Relaxed crystal structures

HfBr (R-3m), relaxed in r2SCAN:
{"group": "R-3m", "cell": {"a": 3.478, "c": 28.797}, "sites": [["Hf", "6c", 0, 0, 0.2057], ["Br", "6c", 0, 0, 0.3954]]}

ScBr (R-3m), relaxed in r2SCAN:
{"group": "R-3m", "cell": {"a": 3.596, "c": 28.728}, "sites": [["Sc", "6c", 0, 0, 0.2101], ["Br", "6c", 0, 0, 0.3947]]}

ZnAl (R-3m), relaxed in r2SCAN:
{"group": "R-3m", "cell": {"a": 2.806, "c": 26.819}, "sites": [["Zn", "6c", 0, 0, 0.1263], ["Al", "6c", 0, 0, 0.3762]]}

KAg (R-3m), relaxed in r2SCAN:
{"group": "R-3m", "cell": {"a": 4.778, "c": 25.766}, "sites": [["K", "6c", 0, 0, 0.083], ["Ag", "6c", 0, 0, 0.3332]]}

CsAg (R-3m), relaxed in r2SCAN:
{"group": "R-3m", "cell": {"a": 4.916, "c": 30.479}, "sites": [["Cs", "6c", 0, 0, 0.0799], ["Ag", "6c", 0, 0, 0.3333]]}

RbIn (R-3m), relaxed in r2SCAN:
{"group": "R-3m", "cell": {"a": 5.057, "c": 30.346}, "sites": [["Rb", "6c", 0, 0, 0.0837], ["In", "6c", 0, 0, 0.3333]]}

IrPt (R-3m), relaxed in r2SCAN:
{"group": "R-3m", "cell": {"a": 2.752, "c": 26.999}, "sites": [["Ir", "6c", 0, 0, 0.1273], ["Pt", "6c", 0, 0, 0.3768]]}

RhPd (R-3m), relaxed in r2SCAN:
{"group": "R-3m", "cell": {"a": 2.729, "c": 26.623}, "sites": [["Rh", "6c", 0, 0, 0.1272], ["Pd", "6c", 0, 0, 0.3765]]}

BaIr (R-3m), relaxed in r2SCAN:
{"group": "R-3m", "cell": {"a": 4.394, "c": 26.311}, "sites": [["Ba", "6c", 0, 0, 0.0805], ["Ir", "6c", 0, 0, 0.3333]]}
